Relaxed structures from a DFT study of the reaction SiHCl3(g) + H* → SiHCl2* + HCl(g) (exchange with a surface group; the two bonds swap partners) at a surface Si atom at a step's edge on H-covered Si(001)-2×1 with unrebonded SB steps

They can include metastable forms and reference structures, such as a clean host or a free molecule. Learned potentials proposed many of the starting structures, and made any amorphous part.

A slab (Cl3H101Si205), relaxed in r2SCAN+rVV10 with the first 128 atoms held:
309
Lattice="15.3748 0 0 0 30.7495 0 0 0 27.5" pbc="T T F"
H 1.922 0.789 6
H 5.766 0.789 6
H 9.609 0.789 6
H 13.453 0.789 6
H 1.922 3.055 6
H 5.766 3.055 6
H 9.609 3.055 6
H 13.453 3.055 6
H 1.922 4.633 6
H 5.766 4.633 6
H 9.609 4.633 6
H 13.453 4.633 6
H 1.922 6.899 6
H 5.766 6.899 6
H 9.609 6.899 6
H 13.453 6.899 6
H 1.922 8.476 6
H 5.766 8.476 6
H 9.609 8.476 6
H 13.453 8.476 6
H 1.922 10.742 6
H 5.766 10.742 6
H 9.609 10.742 6
H 13.453 10.742 6
H 1.922 12.32 6
H 5.766 12.32 6
H 9.609 12.32 6
H 13.453 12.32 6
H 1.922 14.586 6
H 5.766 14.586 6
H 9.609 14.586 6
H 13.453 14.586 6
H 1.922 16.164 6
H 5.766 16.164 6
H 9.609 16.164 6
H 13.453 16.164 6
H 1.922 18.43 6
H 5.766 18.43 6
H 9.609 18.43 6
H 13.453 18.43 6
H 1.922 20.007 6
H 5.766 20.007 6
H 9.609 20.007 6
H 13.453 20.007 6
H 1.922 22.273 6
H 5.766 22.273 6
H 9.609 22.273 6
H 13.453 22.273 6
H 1.922 23.851 6
H 5.766 23.851 6
H 9.609 23.851 6
H 13.453 23.851 6
H 1.922 26.117 6
H 5.766 26.117 6
H 9.609 26.117 6
H 13.453 26.117 6
H 1.922 27.695 6
H 5.766 27.695 6
H 9.609 27.695 6
H 13.453 27.695 6
H 1.922 29.961 6
H 5.766 29.961 6
H 9.609 29.961 6
H 13.453 29.961 6
Si 1.922 1.922 6.968
Si 5.766 1.922 6.968
Si 9.609 1.922 6.968
Si 13.453 1.922 6.968
Si 1.922 5.766 6.968
Si 5.766 5.766 6.968
Si 9.609 5.766 6.968
Si 13.453 5.766 6.968
Si 1.922 9.609 6.968
Si 5.766 9.609 6.968
Si 9.609 9.609 6.968
Si 13.453 9.609 6.968
Si 1.922 13.453 6.968
Si 5.766 13.453 6.968
Si 9.609 13.453 6.968
Si 13.453 13.453 6.968
Si 1.922 17.297 6.968
Si 5.766 17.297 6.968
Si 9.609 17.297 6.968
Si 13.453 17.297 6.968
Si 1.922 21.14 6.968
Si 5.766 21.14 6.968
Si 9.609 21.14 6.968
Si 13.453 21.14 6.968
Si 1.922 24.984 6.968
Si 5.766 24.984 6.968
Si 9.609 24.984 6.968
Si 13.453 24.984 6.968
Si 1.922 28.828 6.968
Si 5.766 28.828 6.968
Si 9.609 28.828 6.968
Si 13.453 28.828 6.968
Si 0 1.922 8.327
Si 3.844 1.922 8.327
Si 7.687 1.922 8.327
Si 11.531 1.922 8.327
Si 0 5.766 8.327
Si 3.844 5.766 8.327
Si 7.687 5.766 8.327
Si 11.531 5.766 8.327
Si 0 9.609 8.327
Si 3.844 9.609 8.327
Si 7.687 9.609 8.327
Si 11.531 9.609 8.327
Si 0 13.453 8.327
Si 3.844 13.453 8.327
Si 7.687 13.453 8.327
Si 11.531 13.453 8.327
Si 0 17.297 8.327
Si 3.844 17.297 8.327
Si 7.687 17.297 8.327
Si 11.531 17.297 8.327
Si 0 21.14 8.327
Si 3.844 21.14 8.327
Si 7.687 21.14 8.327
Si 11.531 21.14 8.327
Si 0 24.984 8.327
Si 3.844 24.984 8.327
Si 7.687 24.984 8.327
Si 11.531 24.984 8.327
Si 0 28.828 8.327
Si 3.844 28.828 8.327
Si 7.687 28.828 8.327
Si 11.531 28.828 8.327
Si 0 0.002 9.624
Si 3.844 0.002 9.624
Si 7.688 0.002 9.624
Si 11.531 0.002 9.624
Si 3.846 7.686 9.626
Si 7.685 7.686 9.626
Si 11.533 7.685 9.623
Si 15.373 7.685 9.622
Si 0.001 3.844 9.746
Si 3.843 3.844 9.746
Si 7.688 3.844 9.746
Si 11.53 3.844 9.746
Si 3.861 11.513 9.714
Si 7.67 11.513 9.714
Si 11.55 11.514 9.713
Si 15.356 11.514 9.713
Si 3.864 15.372 9.686
Si 7.667 15.372 9.686
Si 11.552 15.372 9.685
Si 15.353 15.372 9.685
Si 3.878 19.218 9.683
Si 7.653 19.218 9.682
Si 11.565 19.218 9.683
Si 15.341 19.218 9.683
Si 3.864 23.065 9.687
Si 7.667 23.065 9.686
Si 11.551 23.065 9.687
Si 15.355 23.065 9.687
Si 3.861 26.923 9.714
Si 7.67 26.923 9.714
Si 11.548 26.923 9.715
Si 15.358 26.923 9.715
Si 1.922 0.021 10.932
Si 5.766 0.007 10.932
Si 9.609 0.021 10.932
Si 13.453 0.006 10.932
Si 1.92 7.663 10.927
Si 5.766 7.685 10.941
Si 9.611 7.663 10.927
Si 13.453 7.681 10.933
Si 1.92 11.446 11.047
Si 9.611 11.446 11.048
Si 1.92 15.331 10.99
Si 9.61 15.33 10.991
Si 1.922 19.218 10.954
Si 9.609 19.218 10.954
Si 1.922 23.109 10.995
Si 9.609 23.109 10.995
Si 5.766 11.517 11.142
Si 13.453 11.518 11.14
Si 5.766 15.385 11.101
Si 13.453 15.385 11.1
Si 5.765 19.217 11.126
Si 13.453 19.217 11.126
Si 5.765 23.051 11.1
Si 13.453 23.051 11.1
Si 5.766 26.919 11.14
Si 13.453 26.919 11.141
Si 1.922 26.993 11.053
Si 9.609 26.993 11.053
Si 1.922 3.843 11.154
Si 5.766 3.846 11.153
Si 9.609 3.844 11.154
Si 13.453 3.844 11.151
Si 1.917 13.387 12.326
Si 9.612 13.386 12.328
Si 1.922 17.286 12.269
Si 9.609 17.286 12.269
Si 1.922 21.15 12.268
Si 9.609 21.15 12.268
Si 1.922 25.054 12.335
Si 9.609 25.054 12.335
Si 1.922 1.831 12.417
Si 5.766 1.826 12.412
Si 9.609 1.831 12.417
Si 13.453 1.825 12.411
Si 1.921 5.856 12.416
Si 5.766 5.864 12.418
Si 9.609 5.857 12.417
Si 13.453 5.862 12.412
Si 1.916 9.487 12.387
Si 5.766 9.508 12.423
Si 9.615 9.487 12.386
Si 13.453 9.503 12.408
Si 1.922 28.949 12.399
Si 5.766 28.935 12.407
Si 9.609 28.949 12.399
Si 13.453 28.935 12.408
Si 5.766 13.479 12.497
Si 13.453 13.48 12.496
Si 5.766 17.293 12.524
Si 13.453 17.293 12.523
Si 5.766 21.141 12.522
Si 13.453 21.141 12.522
Si 5.765 24.955 12.496
Si 13.453 24.955 12.496
Si -0.001 1.21 13.629
Si 3.845 1.21 13.629
Si 7.687 1.21 13.629
Si 11.532 1.21 13.629
Si -0.001 6.478 13.629
Si 3.842 6.478 13.633
Si 7.689 6.48 13.634
Si 11.532 6.479 13.629
Si 0.002 8.89 13.623
Si 3.828 8.888 13.617
Si 7.703 8.891 13.618
Si 11.529 8.89 13.622
Si 0 29.548 13.624
Si 3.843 29.548 13.624
Si 7.688 29.548 13.624
Si 11.53 29.548 13.624
Si 0.072 13.479 13.768
Si 3.766 13.48 13.759
Si 7.764 13.479 13.763
Si 11.459 13.479 13.768
Si 0.111 17.295 13.763
Si 3.733 17.292 13.764
Si 7.798 17.293 13.764
Si 11.42 17.295 13.763
Si 0.111 21.137 13.762
Si 3.733 21.137 13.762
Si 7.798 21.137 13.761
Si 11.42 21.138 13.761
Si 0.071 24.956 13.769
Si 3.773 24.955 13.769
Si 7.758 24.956 13.769
Si 11.46 24.956 13.769
H 0.094 12.259 14.635
H 3.725 12.251 14.61
H 7.801 12.252 14.619
H 11.439 12.259 14.636
H 0.087 26.172 14.641
H 3.757 26.172 14.641
H 7.775 26.172 14.641
H 11.444 26.173 14.641
H 3.847 1.738 15.025
H 7.684 1.738 15.026
H 11.535 1.738 15.025
H 15.371 1.739 15.026
H 3.842 5.956 15.032
H 7.689 5.957 15.033
H 11.534 5.951 15.026
H 15.373 5.951 15.026
H 0.016 9.423 15.017
H 3.77 9.421 15.01
H 7.76 9.429 15.008
H 11.515 9.423 15.016
Si 0.717 15.384 14.998
Si 3.128 15.38 15
Si 8.404 15.382 15
Si 10.815 15.384 14.998
Si 0.718 19.216 14.98
Si 3.126 19.215 14.98
Si 8.405 19.216 14.98
Si 10.813 19.217 14.98
Si 0.716 23.048 14.996
Si 3.128 23.047 14.996
Si 8.403 23.048 14.996
Si 10.815 23.048 14.996
H 0.008 29.018 15.019
H 3.836 29.018 15.019
H 7.695 29.018 15.019
H 11.523 29.018 15.019
H 5.742 11.018 15.472
H 0.179 15.401 16.391
H 3.668 15.394 16.391
H 7.864 15.397 16.392
H 11.353 15.403 16.39
H 0.182 19.217 16.373
H 3.662 19.217 16.373
H 7.869 19.217 16.373
H 11.35 19.217 16.373
H 0.18 23.03 16.389
H 3.664 23.029 16.389
H 7.868 23.03 16.389
H 11.351 23.03 16.389
Si 5.7 10.803 16.921
Cl 5.797 8.816 17.337
Cl 3.968 11.562 17.666
Cl 7.278 11.754 17.777

A slab (Cl3H101Si205), relaxed in r2SCAN+rVV10 with the first 128 atoms held:
309
Lattice="15.3748 0 0 0 30.7495 0 0 0 27.5" pbc="T T F"
H 1.922 0.789 6
H 5.766 0.789 6
H 9.609 0.789 6
H 13.453 0.789 6
H 1.922 3.055 6
H 5.766 3.055 6
H 9.609 3.055 6
H 13.453 3.055 6
H 1.922 4.633 6
H 5.766 4.633 6
H 9.609 4.633 6
H 13.453 4.633 6
H 1.922 6.899 6
H 5.766 6.899 6
H 9.609 6.899 6
H 13.453 6.899 6
H 1.922 8.476 6
H 5.766 8.476 6
H 9.609 8.476 6
H 13.453 8.476 6
H 1.922 10.742 6
H 5.766 10.742 6
H 9.609 10.742 6
H 13.453 10.742 6
H 1.922 12.32 6
H 5.766 12.32 6
H 9.609 12.32 6
H 13.453 12.32 6
H 1.922 14.586 6
H 5.766 14.586 6
H 9.609 14.586 6
H 13.453 14.586 6
H 1.922 16.164 6
H 5.766 16.164 6
H 9.609 16.164 6
H 13.453 16.164 6
H 1.922 18.43 6
H 5.766 18.43 6
H 9.609 18.43 6
H 13.453 18.43 6
H 1.922 20.007 6
H 5.766 20.007 6
H 9.609 20.007 6
H 13.453 20.007 6
H 1.922 22.273 6
H 5.766 22.273 6
H 9.609 22.273 6
H 13.453 22.273 6
H 1.922 23.851 6
H 5.766 23.851 6
H 9.609 23.851 6
H 13.453 23.851 6
H 1.922 26.117 6
H 5.766 26.117 6
H 9.609 26.117 6
H 13.453 26.117 6
H 1.922 27.695 6
H 5.766 27.695 6
H 9.609 27.695 6
H 13.453 27.695 6
H 1.922 29.961 6
H 5.766 29.961 6
H 9.609 29.961 6
H 13.453 29.961 6
Si 1.922 1.922 6.968
Si 5.766 1.922 6.968
Si 9.609 1.922 6.968
Si 13.453 1.922 6.968
Si 1.922 5.766 6.968
Si 5.766 5.766 6.968
Si 9.609 5.766 6.968
Si 13.453 5.766 6.968
Si 1.922 9.609 6.968
Si 5.766 9.609 6.968
Si 9.609 9.609 6.968
Si 13.453 9.609 6.968
Si 1.922 13.453 6.968
Si 5.766 13.453 6.968
Si 9.609 13.453 6.968
Si 13.453 13.453 6.968
Si 1.922 17.297 6.968
Si 5.766 17.297 6.968
Si 9.609 17.297 6.968
Si 13.453 17.297 6.968
Si 1.922 21.14 6.968
Si 5.766 21.14 6.968
Si 9.609 21.14 6.968
Si 13.453 21.14 6.968
Si 1.922 24.984 6.968
Si 5.766 24.984 6.968
Si 9.609 24.984 6.968
Si 13.453 24.984 6.968
Si 1.922 28.828 6.968
Si 5.766 28.828 6.968
Si 9.609 28.828 6.968
Si 13.453 28.828 6.968
Si 0 1.922 8.327
Si 3.844 1.922 8.327
Si 7.687 1.922 8.327
Si 11.531 1.922 8.327
Si 0 5.766 8.327
Si 3.844 5.766 8.327
Si 7.687 5.766 8.327
Si 11.531 5.766 8.327
Si 0 9.609 8.327
Si 3.844 9.609 8.327
Si 7.687 9.609 8.327
Si 11.531 9.609 8.327
Si 0 13.453 8.327
Si 3.844 13.453 8.327
Si 7.687 13.453 8.327
Si 11.531 13.453 8.327
Si 0 17.297 8.327
Si 3.844 17.297 8.327
Si 7.687 17.297 8.327
Si 11.531 17.297 8.327
Si 0 21.14 8.327
Si 3.844 21.14 8.327
Si 7.687 21.14 8.327
Si 11.531 21.14 8.327
Si 0 24.984 8.327
Si 3.844 24.984 8.327
Si 7.687 24.984 8.327
Si 11.531 24.984 8.327
Si 0 28.828 8.327
Si 3.844 28.828 8.327
Si 7.687 28.828 8.327
Si 11.531 28.828 8.327
Si 0 0.002 9.624
Si 3.844 0.002 9.625
Si 7.687 0.002 9.624
Si 11.531 0.002 9.624
Si -0.001 7.685 9.624
Si 3.844 7.686 9.625
Si 7.687 7.686 9.625
Si 11.53 7.686 9.625
Si 0 3.844 9.745
Si 3.843 3.844 9.746
Si 7.688 3.844 9.746
Si 11.53 3.844 9.746
Si 3.86 11.513 9.714
Si 7.67 11.513 9.714
Si 11.549 11.513 9.714
Si 15.357 11.513 9.714
Si 3.863 15.372 9.685
Si 7.667 15.372 9.685
Si 11.554 15.372 9.684
Si 15.355 15.371 9.687
Si 3.878 19.218 9.682
Si 7.654 19.218 9.682
Si 11.566 19.218 9.682
Si 15.341 19.218 9.683
Si 3.864 23.065 9.687
Si 7.667 23.065 9.687
Si 11.551 23.065 9.687
Si 15.355 23.065 9.687
Si 3.861 26.923 9.715
Si 7.67 26.923 9.714
Si 11.548 26.924 9.715
Si 15.358 26.923 9.715
Si 1.922 0.021 10.932
Si 5.766 0.007 10.932
Si 9.609 0.022 10.932
Si 13.453 0.006 10.932
Si 1.921 7.665 10.931
Si 5.766 7.683 10.935
Si 9.608 7.669 10.934
Si 13.452 7.681 10.933
Si 1.922 15.327 10.994
Si 9.612 15.332 10.988
Si 1.922 19.217 10.954
Si 9.61 19.219 10.953
Si 1.922 23.108 10.995
Si 9.609 23.109 10.995
Si 1.921 11.442 11.051
Si 9.61 11.443 11.051
Si 5.765 11.517 11.14
Si 13.453 11.517 11.14
Si 5.765 15.386 11.098
Si 13.454 15.385 11.101
Si 5.766 19.218 11.125
Si 13.453 19.217 11.126
Si 5.766 23.05 11.1
Si 13.453 23.05 11.1
Si 5.766 26.918 11.14
Si 13.453 26.918 11.141
Si 1.922 26.993 11.052
Si 9.609 26.994 11.052
Si 1.922 3.843 11.153
Si 5.766 3.845 11.152
Si 9.609 3.845 11.155
Si 13.453 3.844 11.151
Si 1.921 13.382 12.333
Si 9.616 13.388 12.324
Si 1.923 17.285 12.269
Si 9.612 17.287 12.266
Si 1.922 21.149 12.268
Si 9.609 21.15 12.269
Si 1.922 25.054 12.335
Si 9.609 25.055 12.335
Si 1.922 1.831 12.416
Si 5.766 1.826 12.411
Si 9.61 1.832 12.416
Si 13.453 1.825 12.411
Si 1.921 5.855 12.416
Si 5.766 5.863 12.413
Si 9.608 5.859 12.418
Si 13.452 5.862 12.412
Si 1.92 9.486 12.397
Si 5.765 9.503 12.412
Si 9.608 9.49 12.401
Si 13.452 9.502 12.408
Si 1.922 28.949 12.399
Si 5.766 28.935 12.407
Si 13.453 28.934 12.407
Si 9.609 28.95 12.399
Si 5.764 13.481 12.491
Si 13.453 13.48 12.497
Si 5.766 17.294 12.521
Si 13.454 17.293 12.524
Si 5.766 21.141 12.522
Si 13.453 21.141 12.523
Si 5.766 24.955 12.496
Si 13.453 24.955 12.496
Si 0 1.209 13.628
Si 3.845 1.21 13.628
Si 7.687 1.21 13.629
Si 11.532 1.21 13.628
Si -0.001 6.477 13.628
Si 3.844 6.476 13.629
Si 7.686 6.481 13.632
Si 11.531 6.479 13.629
Si 0 8.889 13.623
Si 3.84 8.888 13.623
Si 7.687 8.893 13.63
Si 11.53 8.89 13.625
Si 0.001 29.547 13.624
Si 3.844 29.548 13.623
Si 7.688 29.548 13.624
Si 11.531 29.548 13.623
Si 0.072 13.478 13.77
Si 3.772 13.476 13.767
Si 7.763 13.48 13.752
Si 11.459 13.478 13.769
Si 0.112 17.296 13.763
Si 3.734 17.295 13.763
Si 7.8 17.294 13.756
Si 11.421 17.294 13.763
Si 0.112 21.138 13.762
Si 3.734 21.137 13.762
Si 7.798 21.135 13.762
Si 11.42 21.137 13.762
Si 0.071 24.955 13.769
Si 3.773 24.955 13.769
Si 7.758 24.954 13.769
Si 11.46 24.954 13.769
H 7.788 12.243 14.595
H 0.09 12.261 14.641
H 3.755 12.257 14.635
H 11.436 12.259 14.637
H 0.088 26.172 14.641
H 3.757 26.172 14.642
H 7.775 26.17 14.642
H 11.444 26.171 14.64
H 3.847 1.738 15.025
H 7.685 1.738 15.026
H 11.535 1.739 15.024
H 15.372 1.738 15.024
H 3.846 5.948 15.025
H 15.372 5.947 15.024
H 7.684 5.95 15.027
H 11.533 5.95 15.026
H 0.009 9.42 15.018
H 3.822 9.416 15.018
H 7.695 9.428 15.024
H 11.525 9.421 15.02
Si 0.717 15.385 14.998
Si 3.129 15.383 14.997
Si 8.405 15.383 14.992
Si 10.816 15.384 14.999
Si 0.719 19.217 14.981
Si 3.127 19.216 14.98
Si 8.405 19.213 14.979
Si 10.813 19.216 14.98
Si 0.717 23.048 14.996
Si 3.128 23.048 14.997
Si 8.404 23.046 14.997
Si 10.815 23.047 14.997
H 0.008 29.017 15.018
H 3.837 29.017 15.018
H 7.696 29.018 15.019
H 11.523 29.018 15.019
H 5.954 13.479 16.149
H 0.182 15.403 16.391
H 3.668 15.398 16.39
H 7.86 15.419 16.382
H 11.348 15.401 16.393
H 0.183 19.217 16.374
H 3.663 19.216 16.374
H 7.868 19.211 16.372
H 11.349 19.216 16.374
H 0.18 23.029 16.389
H 3.664 23.03 16.39
H 7.868 23.028 16.389
H 11.35 23.029 16.39
Cl 5.183 10.985 17.33
Si 6.165 12.759 17.41
Cl 8.148 12.415 17.694
Cl 5.447 13.882 18.941

A slab (Cl3H101Si205), relaxed in r2SCAN+rVV10 with the first 128 atoms held:
309
Lattice="15.3748 0 0 0 30.7495 0 0 0 27.5" pbc="T T F"
H 1.922 0.789 6
H 5.766 0.789 6
H 9.609 0.789 6
H 13.453 0.789 6
H 1.922 3.055 6
H 5.766 3.055 6
H 9.609 3.055 6
H 13.453 3.055 6
H 1.922 4.633 6
H 5.766 4.633 6
H 9.609 4.633 6
H 13.453 4.633 6
H 1.922 6.899 6
H 5.766 6.899 6
H 9.609 6.899 6
H 13.453 6.899 6
H 1.922 8.476 6
H 5.766 8.476 6
H 9.609 8.476 6
H 13.453 8.476 6
H 1.922 10.742 6
H 5.766 10.742 6
H 9.609 10.742 6
H 13.453 10.742 6
H 1.922 12.32 6
H 5.766 12.32 6
H 9.609 12.32 6
H 13.453 12.32 6
H 1.922 14.586 6
H 5.766 14.586 6
H 9.609 14.586 6
H 13.453 14.586 6
H 1.922 16.164 6
H 5.766 16.164 6
H 9.609 16.164 6
H 13.453 16.164 6
H 1.922 18.43 6
H 5.766 18.43 6
H 9.609 18.43 6
H 13.453 18.43 6
H 1.922 20.007 6
H 5.766 20.007 6
H 9.609 20.007 6
H 13.453 20.007 6
H 1.922 22.273 6
H 5.766 22.273 6
H 9.609 22.273 6
H 13.453 22.273 6
H 1.922 23.851 6
H 5.766 23.851 6
H 9.609 23.851 6
H 13.453 23.851 6
H 1.922 26.117 6
H 5.766 26.117 6
H 9.609 26.117 6
H 13.453 26.117 6
H 1.922 27.695 6
H 5.766 27.695 6
H 9.609 27.695 6
H 13.453 27.695 6
H 1.922 29.961 6
H 5.766 29.961 6
H 9.609 29.961 6
H 13.453 29.961 6
Si 1.922 1.922 6.968
Si 5.766 1.922 6.968
Si 9.609 1.922 6.968
Si 13.453 1.922 6.968
Si 1.922 5.766 6.968
Si 5.766 5.766 6.968
Si 9.609 5.766 6.968
Si 13.453 5.766 6.968
Si 1.922 9.609 6.968
Si 5.766 9.609 6.968
Si 9.609 9.609 6.968
Si 13.453 9.609 6.968
Si 1.922 13.453 6.968
Si 5.766 13.453 6.968
Si 9.609 13.453 6.968
Si 13.453 13.453 6.968
Si 1.922 17.297 6.968
Si 5.766 17.297 6.968
Si 9.609 17.297 6.968
Si 13.453 17.297 6.968
Si 1.922 21.14 6.968
Si 5.766 21.14 6.968
Si 9.609 21.14 6.968
Si 13.453 21.14 6.968
Si 1.922 24.984 6.968
Si 5.766 24.984 6.968
Si 9.609 24.984 6.968
Si 13.453 24.984 6.968
Si 1.922 28.828 6.968
Si 5.766 28.828 6.968
Si 9.609 28.828 6.968
Si 13.453 28.828 6.968
Si 0 1.922 8.327
Si 3.844 1.922 8.327
Si 7.687 1.922 8.327
Si 11.531 1.922 8.327
Si 0 5.766 8.327
Si 3.844 5.766 8.327
Si 7.687 5.766 8.327
Si 11.531 5.766 8.327
Si 0 9.609 8.327
Si 3.844 9.609 8.327
Si 7.687 9.609 8.327
Si 11.531 9.609 8.327
Si 0 13.453 8.327
Si 3.844 13.453 8.327
Si 7.687 13.453 8.327
Si 11.531 13.453 8.327
Si 0 17.297 8.327
Si 3.844 17.297 8.327
Si 7.687 17.297 8.327
Si 11.531 17.297 8.327
Si 0 21.14 8.327
Si 3.844 21.14 8.327
Si 7.687 21.14 8.327
Si 11.531 21.14 8.327
Si 0 24.984 8.327
Si 3.844 24.984 8.327
Si 7.687 24.984 8.327
Si 11.531 24.984 8.327
Si 0 28.828 8.327
Si 3.844 28.828 8.327
Si 7.687 28.828 8.327
Si 11.531 28.828 8.327
Si 0 0.002 9.624
Si 3.844 0.002 9.624
Si 7.687 0.002 9.624
Si 11.531 0.002 9.624
Si 0 7.686 9.625
Si 3.844 7.686 9.625
Si 7.688 7.686 9.625
Si 11.531 7.686 9.625
Si 0.001 3.844 9.746
Si 3.843 3.844 9.746
Si 7.688 3.844 9.746
Si 11.53 3.844 9.746
Si 3.86 11.513 9.713
Si 7.671 11.513 9.714
Si 11.549 11.513 9.713
Si 15.358 11.513 9.714
Si 3.863 15.372 9.685
Si 7.667 15.372 9.685
Si 11.554 15.373 9.684
Si 15.355 15.371 9.687
Si 3.878 19.218 9.682
Si 7.654 19.218 9.683
Si 11.565 19.218 9.683
Si 15.341 19.218 9.683
Si 3.864 23.065 9.687
Si 7.667 23.065 9.687
Si 11.551 23.065 9.687
Si 15.355 23.065 9.687
Si 3.861 26.923 9.715
Si 7.67 26.923 9.715
Si 11.548 26.923 9.715
Si 15.358 26.923 9.715
Si 1.922 0.021 10.932
Si 5.766 0.007 10.933
Si 9.609 0.021 10.932
Si 13.453 0.006 10.932
Si 1.922 7.667 10.932
Si 5.766 7.683 10.934
Si 9.609 7.669 10.934
Si 13.453 7.681 10.933
Si 9.61 11.445 11.05
Si 1.922 15.328 10.994
Si 9.612 15.332 10.988
Si 1.922 19.217 10.954
Si 9.609 19.217 10.954
Si 1.922 23.109 10.995
Si 9.609 23.109 10.995
Si 1.922 11.444 11.052
Si 5.764 11.519 11.137
Si 13.453 11.519 11.14
Si 5.763 15.387 11.097
Si 13.454 15.385 11.1
Si 5.765 19.217 11.125
Si 13.453 19.216 11.126
Si 13.453 23.05 11.1
Si 5.766 23.05 11.1
Si 5.765 26.919 11.14
Si 13.453 26.918 11.14
Si 1.922 26.993 11.052
Si 9.609 26.993 11.053
Si 1.922 3.844 11.154
Si 5.766 3.845 11.152
Si 9.609 3.845 11.154
Si 13.453 3.844 11.152
Si 1.922 13.383 12.334
Si 9.612 13.389 12.323
Si 1.923 17.286 12.269
Si 9.61 17.285 12.269
Si 1.922 21.149 12.268
Si 9.609 21.149 12.268
Si 1.922 25.054 12.335
Si 9.609 25.054 12.335
Si 1.922 1.831 12.416
Si 5.766 1.826 12.411
Si 9.609 1.832 12.416
Si 13.453 1.825 12.411
Si 1.922 5.857 12.417
Si 5.766 5.863 12.413
Si 9.609 5.858 12.418
Si 13.453 5.863 12.412
Si 1.922 9.489 12.4
Si 5.765 9.505 12.409
Si 9.61 9.492 12.401
Si 13.453 9.503 12.408
Si 1.922 28.949 12.399
Si 5.766 28.935 12.408
Si 9.609 28.949 12.399
Si 13.453 28.934 12.407
Si 5.763 13.482 12.489
Si 13.453 13.481 12.497
Si 5.765 17.292 12.522
Si 13.452 17.292 12.524
Si 5.766 21.141 12.522
Si 13.453 21.141 12.522
Si 5.766 24.955 12.496
Si 13.452 24.955 12.496
Si -0.001 1.21 13.629
Si 3.844 1.21 13.628
Si 7.686 1.21 13.629
Si 11.532 1.21 13.629
Si -0.001 6.478 13.629
Si 3.845 6.479 13.629
Si 7.687 6.481 13.63
Si 11.532 6.48 13.63
Si 0.001 8.889 13.624
Si 3.843 8.891 13.625
Si 7.688 8.894 13.625
Si 11.531 8.892 13.626
Si 0 29.548 13.624
Si 3.843 29.548 13.623
Si 7.688 29.548 13.624
Si 11.531 29.548 13.624
Si 7.759 13.47 13.748
Si 0.072 13.479 13.769
Si 3.774 13.477 13.768
Si 11.458 13.477 13.766
Si 0.112 17.295 13.762
Si 3.734 17.294 13.763
Si 7.797 17.286 13.761
Si 11.419 17.29 13.765
Si 0.111 21.138 13.761
Si 3.733 21.137 13.761
Si 7.798 21.132 13.762
Si 11.42 21.134 13.762
Si 0.071 24.956 13.768
Si 3.773 24.955 13.768
Si 7.758 24.953 13.769
Si 11.46 24.954 13.769
H 7.781 12.221 14.566
H 0.089 12.261 14.639
H 3.753 12.255 14.633
H 11.44 12.252 14.627
H 0.087 26.172 14.641
H 3.757 26.172 14.641
H 7.774 26.168 14.644
H 11.444 26.17 14.643
H 3.847 1.738 15.025
H 7.684 1.739 15.025
H 11.535 1.738 15.025
H 15.372 1.738 15.025
H 3.848 5.951 15.026
H 7.684 5.953 15.027
H 11.534 5.952 15.027
H 15.371 5.95 15.026
H 0.008 9.419 15.02
H 3.836 9.421 15.021
H 7.696 9.424 15.021
H 11.526 9.422 15.022
Si 0.718 15.385 14.998
Si 3.13 15.383 14.999
Si 8.398 15.37 14.995
Si 10.81 15.379 15.002
Si 0.719 19.217 14.979
Si 3.126 19.216 14.98
Si 8.404 19.209 14.979
Si 10.812 19.213 14.98
Si 0.717 23.048 14.996
Si 3.128 23.048 14.996
Si 8.403 23.044 14.996
Si 10.815 23.045 14.996
H 0.008 29.019 15.019
H 3.836 29.019 15.019
H 7.695 29.019 15.019
H 11.524 29.019 15.019
H 0.181 15.403 16.39
H 3.669 15.399 16.391
H 7.858 15.398 16.386
H 11.344 15.395 16.395
H 0.183 19.217 16.373
H 3.663 19.218 16.373
H 7.867 19.211 16.372
H 11.347 19.216 16.374
H 0.181 23.031 16.389
H 3.664 23.03 16.389
H 7.868 23.028 16.389
H 11.35 23.028 16.389
Cl 5.99 12.637 17.077
Cl 9.313 12.357 17.193
Si 7.612 12.526 18.298
H 7.485 11.343 19.154
Cl 7.711 14.195 19.444
